Relaxed structures from a DFT study of Al at the coincidence interface of Ru(0001) with Ti-terminated TiN(111)

They can include metastable forms and reference structures, such as a clean host or a free molecule. Learned potentials proposed many of the starting structures, and made any amorphous part.

A slab (AlN39Ru96Ti52, net moment 7 μB), relaxed in r2SCAN with the first 42 atoms held:
188
Lattice="10.8172 0 0 -5.4086 9.368 0 0 0 33.02" pbc="T T F"
N 9.146 0.509 12.517
N 1.241 1.209 12.483
N 4.123 1.935 12.506
N 7.038 2.648 12.53
N -0.829 3.342 12.506
N 2.091 4.081 12.517
N 4.997 4.837 12.53
N -2.904 5.509 12.53
N 5.836 7.718 12.506
N -2.106 8.404 12.517
N 0.021 6.216 12.559
N 2.923 7.017 12.559
N 0.777 9.129 12.559
Ti 0.005 0.037 13.664
Ti 2.873 0.724 13.664
Ti 5.772 1.468 13.702
Ti 8.705 2.208 13.712
Ti 0.844 2.865 13.664
Ti 3.782 3.613 13.712
Ti 6.649 4.331 13.696
Ti -1.25 5.003 13.702
Ti 1.758 5.74 13.688
Ti 4.608 6.523 13.702
Ti -3.357 7.173 13.712
Ti -0.503 7.863 13.688
Ti 2.466 8.76 13.688
Ru 1.241 1.209 15.93
Ru 3.972 1.2 15.915
Ru 6.758 1.179 15.923
Ru 9.415 1.167 15.922
Ru 2.525 3.518 15.922
Ru 5.323 3.512 15.897
Ru -0.117 3.578 15.915
Ru 8.022 3.593 15.897
Ru 3.865 5.813 15.923
Ru 6.602 5.89 15.897
Ru -1.492 6.002 15.923
Ru 5.276 8.216 15.915
Ru -2.811 8.309 15.922
Ru 1.175 5.907 16.024
Ru 2.613 8.171 16.024
Ru -0.067 8.285 16.024
Al 5.401 3.125 4.43
Ti 10.809 0.004 6.49
Ti 2.923 0.745 6.49
Ti 5.815 1.47 6.533
Ti 8.708 2.174 6.489
Ti 0.826 2.898 6.494
Ti 3.759 3.606 6.532
Ti 6.631 4.317 6.53
Ti -1.263 5.059 6.495
Ti 1.655 5.765 6.5
Ti 4.574 6.473 6.49
Ti -3.332 7.207 6.493
Ti -0.413 7.938 6.499
Ti 2.481 8.654 6.497
N 4.565 0.241 7.621
N 7.486 0.965 7.621
N -0.428 1.692 7.6
N 2.484 2.407 7.616
N 8.319 3.848 7.617
N 0.405 4.573 7.615
N 3.32 5.303 7.62
N 6.234 6.021 7.617
N -1.666 6.735 7.616
N 1.243 7.45 7.619
N 4.151 8.172 7.605
N -3.746 8.895 7.6
N 5.4 3.132 7.684
Ti 9.144 0.493 8.819
Ti 1.241 1.207 8.812
Ti 4.15 1.923 8.845
Ti 7.068 2.648 8.844
Ti -0.837 3.369 8.822
Ti 2.075 4.094 8.827
Ti 4.985 4.822 8.844
Ti -2.915 5.532 8.827
Ti -0.003 6.252 8.831
Ti 2.907 6.98 8.829
Ti 5.814 7.696 8.821
Ti -2.091 8.411 8.821
Ti 0.824 9.13 8.836
N 10.809 0.006 10.065
N 2.902 0.725 10.069
N 5.812 1.448 10.087
N 8.727 2.164 10.075
N 0.823 2.89 10.066
N 3.736 3.62 10.081
N 6.651 4.333 10.084
N -1.251 5.046 10.078
N 1.66 5.779 10.086
N 4.572 6.503 10.081
N -3.33 7.211 10.072
N -0.423 7.929 10.086
N 2.486 8.656 10.087
Ti 4.563 0.24 11.335
Ti 7.468 0.968 11.332
Ti -0.428 1.68 11.319
Ti 2.482 2.419 11.322
Ti 5.387 3.138 11.33
Ti 8.316 3.836 11.325
Ti 0.416 4.569 11.332
Ti 3.328 5.304 11.333
Ti 6.248 6.023 11.324
Ti -1.666 6.721 11.329
Ti 4.151 8.183 11.33
Ti -3.743 8.895 11.319
Ti 1.241 7.454 11.358
Ru -0.113 2.002 18.044
Ru 2.601 1.983 18.045
Ru 6.647 4.332 18.031
Ru -4.181 9.01 18.045
Ru 5.324 1.983 18.055
Ru 8.02 2.008 18.055
Ru 1.228 4.332 18.074
Ru 3.948 4.305 18.056
Ru -1.475 4.36 18.056
Ru 2.587 6.647 18.111
Ru -2.844 6.682 18.056
Ru -0.136 6.691 18.111
Ru 5.274 6.652 18.056
Ru -1.461 9.025 18.073
Ru 1.264 9.026 18.11
Ru 3.949 9.007 18.073
Ru 1.239 1.209 20.157
Ru 3.947 1.216 20.169
Ru 6.659 1.222 20.175
Ru 9.357 1.213 20.168
Ru 2.592 3.543 20.168
Ru 5.301 3.547 20.166
Ru -0.122 3.551 20.169
Ru 7.999 3.557 20.166
Ru -1.484 5.896 20.176
Ru 1.231 5.887 20.196
Ru 3.949 5.875 20.176
Ru 6.641 5.889 20.166
Ru -2.825 8.238 20.168
Ru -0.115 8.245 20.196
Ru 2.6 8.231 20.196
Ru 5.299 8.227 20.169
Ru -0.113 1.991 22.329
Ru 2.588 1.988 22.329
Ru 5.294 1.99 22.333
Ru 8.002 1.992 22.333
Ru -1.468 4.334 22.333
Ru 1.236 4.329 22.33
Ru 3.94 4.328 22.333
Ru 6.645 4.332 22.321
Ru -2.824 6.677 22.333
Ru -0.118 6.674 22.333
Ru 2.59 6.672 22.333
Ru 5.292 6.674 22.333
Ru -4.174 9.019 22.329
Ru -1.471 9.019 22.33
Ru 1.238 9.019 22.333
Ru 3.945 9.018 22.33
Ru 1.236 1.209 24.47
Ru 3.94 1.21 24.47
Ru 6.645 1.211 24.467
Ru 9.35 1.209 24.469
Ru -0.116 3.55 24.47
Ru 2.588 3.551 24.469
Ru 5.294 3.552 24.468
Ru 7.996 3.552 24.467
Ru -1.47 5.893 24.467
Ru 1.236 5.892 24.472
Ru 3.942 5.893 24.467
Ru 6.645 5.892 24.467
Ru -2.82 8.237 24.469
Ru -0.117 8.236 24.472
Ru 2.59 8.236 24.472
Ru 5.294 8.236 24.47
Ru -0.117 1.99 26.514
Ru 2.591 1.992 26.514
Ru 5.295 1.993 26.515
Ru 7.998 1.992 26.515
Ru -1.47 4.331 26.515
Ru 1.236 4.333 26.513
Ru 3.943 4.332 26.515
Ru 6.646 4.333 26.514
Ru -2.82 6.673 26.515
Ru -0.116 6.676 26.513
Ru 2.588 6.672 26.513
Ru 5.296 6.673 26.515
Ru -4.17 9.015 26.514
Ru -1.466 9.017 26.513
Ru 1.24 9.016 26.513
Ru 3.942 9.016 26.513

A slab (N39Ru96Ti52, net moment 8.2 μB), relaxed in r2SCAN with the first 42 atoms held:
187
Lattice="10.8172 0 0 -5.4086 9.368 0 0 0 33.02" pbc="T T F"
N 9.146 0.509 12.517
N 1.241 1.209 12.483
N 4.123 1.935 12.506
N 7.038 2.648 12.53
N -0.829 3.342 12.506
N 2.091 4.081 12.517
N 4.997 4.837 12.53
N -2.904 5.509 12.53
N 5.836 7.718 12.506
N -2.106 8.404 12.517
N 0.021 6.216 12.559
N 2.923 7.017 12.559
N 0.777 9.129 12.559
Ti 0.005 0.037 13.664
Ti 2.873 0.724 13.664
Ti 5.772 1.468 13.702
Ti 8.705 2.208 13.712
Ti 0.844 2.865 13.664
Ti 3.782 3.613 13.712
Ti 6.649 4.331 13.696
Ti -1.25 5.003 13.702
Ti 1.758 5.74 13.688
Ti 4.608 6.523 13.702
Ti -3.357 7.173 13.712
Ti -0.503 7.863 13.688
Ti 2.466 8.76 13.688
Ru 1.241 1.209 15.93
Ru 3.972 1.2 15.915
Ru 6.758 1.179 15.923
Ru 9.415 1.167 15.922
Ru 2.525 3.518 15.922
Ru 5.323 3.512 15.897
Ru -0.117 3.578 15.915
Ru 8.022 3.593 15.897
Ru 3.865 5.813 15.923
Ru 6.602 5.89 15.897
Ru -1.492 6.002 15.923
Ru 5.276 8.216 15.915
Ru -2.811 8.309 15.922
Ru 1.175 5.907 16.024
Ru 2.613 8.171 16.024
Ru -0.067 8.285 16.024
Ti 10.809 0.005 6.503
Ti 2.908 0.729 6.503
Ti 5.818 1.448 6.502
Ti 8.728 2.169 6.502
Ti 0.822 2.892 6.503
Ti 3.737 3.613 6.502
Ti 6.649 4.332 6.5
Ti -1.256 5.054 6.502
Ti 1.656 5.774 6.507
Ti 4.567 6.493 6.502
Ti -3.335 7.213 6.502
Ti -0.422 7.934 6.507
Ti 2.487 8.654 6.507
N 4.569 0.247 7.622
N 7.478 0.968 7.622
N -0.425 1.689 7.617
N 2.49 2.412 7.617
N 5.4 3.132 7.618
N 8.313 3.849 7.618
N 0.409 4.572 7.622
N 3.322 5.296 7.622
N 6.236 6.013 7.618
N -1.669 6.731 7.622
N 1.241 7.454 7.625
N 4.152 8.175 7.622
N -3.75 8.894 7.617
Ti 9.142 0.491 8.828
Ti 1.241 1.209 8.82
Ti 4.154 1.928 8.829
Ti 7.062 2.649 8.828
Ti -0.838 3.372 8.829
Ti 2.078 4.093 8.828
Ti 4.987 4.816 8.828
Ti -2.917 5.53 8.828
Ti -0.003 6.252 8.836
Ti 2.904 6.977 8.836
Ti 5.816 7.695 8.829
Ti -2.088 8.41 8.828
Ti 0.822 9.133 8.836
N 10.809 0.006 10.068
N 2.907 0.728 10.068
N 5.812 1.45 10.081
N 8.722 2.166 10.074
N 0.824 2.892 10.068
N 3.738 3.619 10.074
N 6.649 4.332 10.078
N -1.254 5.047 10.08
N 1.66 5.777 10.089
N 4.573 6.498 10.081
N -3.329 7.209 10.074
N -0.421 7.93 10.089
N 2.484 8.656 10.089
Ti 4.563 0.242 11.334
Ti 7.467 0.97 11.333
Ti -0.428 1.68 11.323
Ti 2.484 2.419 11.323
Ti 5.387 3.138 11.325
Ti 8.314 3.835 11.324
Ti 0.416 4.57 11.335
Ti 3.329 5.304 11.332
Ti 6.246 6.022 11.325
Ti -1.666 6.72 11.333
Ti 4.151 8.183 11.334
Ti -3.742 8.895 11.323
Ti 1.241 7.454 11.361
Ru -0.113 2.002 18.044
Ru 2.601 1.983 18.045
Ru 6.647 4.332 18.031
Ru -4.181 9.01 18.044
Ru 5.324 1.984 18.055
Ru 8.02 2.008 18.055
Ru 1.228 4.332 18.074
Ru 3.948 4.305 18.056
Ru -1.475 4.361 18.056
Ru 2.587 6.647 18.111
Ru -2.844 6.682 18.056
Ru -0.135 6.691 18.111
Ru 5.274 6.652 18.056
Ru -1.461 9.025 18.073
Ru 1.264 9.026 18.11
Ru 3.949 9.007 18.073
Ru 1.239 1.209 20.157
Ru 3.947 1.216 20.169
Ru 6.659 1.222 20.175
Ru 9.357 1.214 20.168
Ru 2.592 3.543 20.168
Ru 5.301 3.547 20.166
Ru -0.122 3.551 20.169
Ru 7.999 3.558 20.166
Ru -1.484 5.896 20.176
Ru 1.231 5.887 20.196
Ru 3.949 5.875 20.175
Ru 6.641 5.889 20.166
Ru -2.824 8.238 20.168
Ru -0.115 8.245 20.196
Ru 2.6 8.231 20.195
Ru 5.299 8.227 20.169
Ru -0.113 1.991 22.329
Ru 2.588 1.988 22.329
Ru 5.294 1.99 22.332
Ru 8.002 1.992 22.333
Ru -1.468 4.334 22.332
Ru 1.236 4.329 22.33
Ru 3.94 4.328 22.333
Ru 6.645 4.333 22.321
Ru -2.824 6.678 22.333
Ru -0.118 6.674 22.333
Ru 2.59 6.672 22.333
Ru 5.292 6.674 22.333
Ru -4.174 9.019 22.328
Ru -1.471 9.019 22.33
Ru 1.238 9.019 22.333
Ru 3.945 9.018 22.33
Ru 1.236 1.209 24.47
Ru 3.94 1.21 24.47
Ru 6.645 1.211 24.467
Ru 9.35 1.209 24.469
Ru -0.116 3.55 24.469
Ru 2.588 3.551 24.469
Ru 5.294 3.552 24.467
Ru 7.996 3.552 24.467
Ru -1.47 5.893 24.467
Ru 1.236 5.892 24.472
Ru 3.942 5.893 24.467
Ru 6.645 5.892 24.468
Ru -2.82 8.237 24.469
Ru -0.117 8.236 24.471
Ru 2.59 8.236 24.471
Ru 5.294 8.236 24.47
Ru -0.116 1.99 26.514
Ru 2.59 1.992 26.514
Ru 5.295 1.994 26.515
Ru 7.997 1.992 26.515
Ru -1.47 4.332 26.515
Ru 1.236 4.333 26.513
Ru 3.943 4.332 26.515
Ru 6.646 4.333 26.514
Ru -2.82 6.674 26.515
Ru -0.116 6.676 26.512
Ru 2.588 6.673 26.512
Ru 5.296 6.673 26.515
Ru -4.17 9.015 26.514
Ru -1.467 9.017 26.513
Ru 1.24 9.017 26.512
Ru 3.942 9.016 26.513
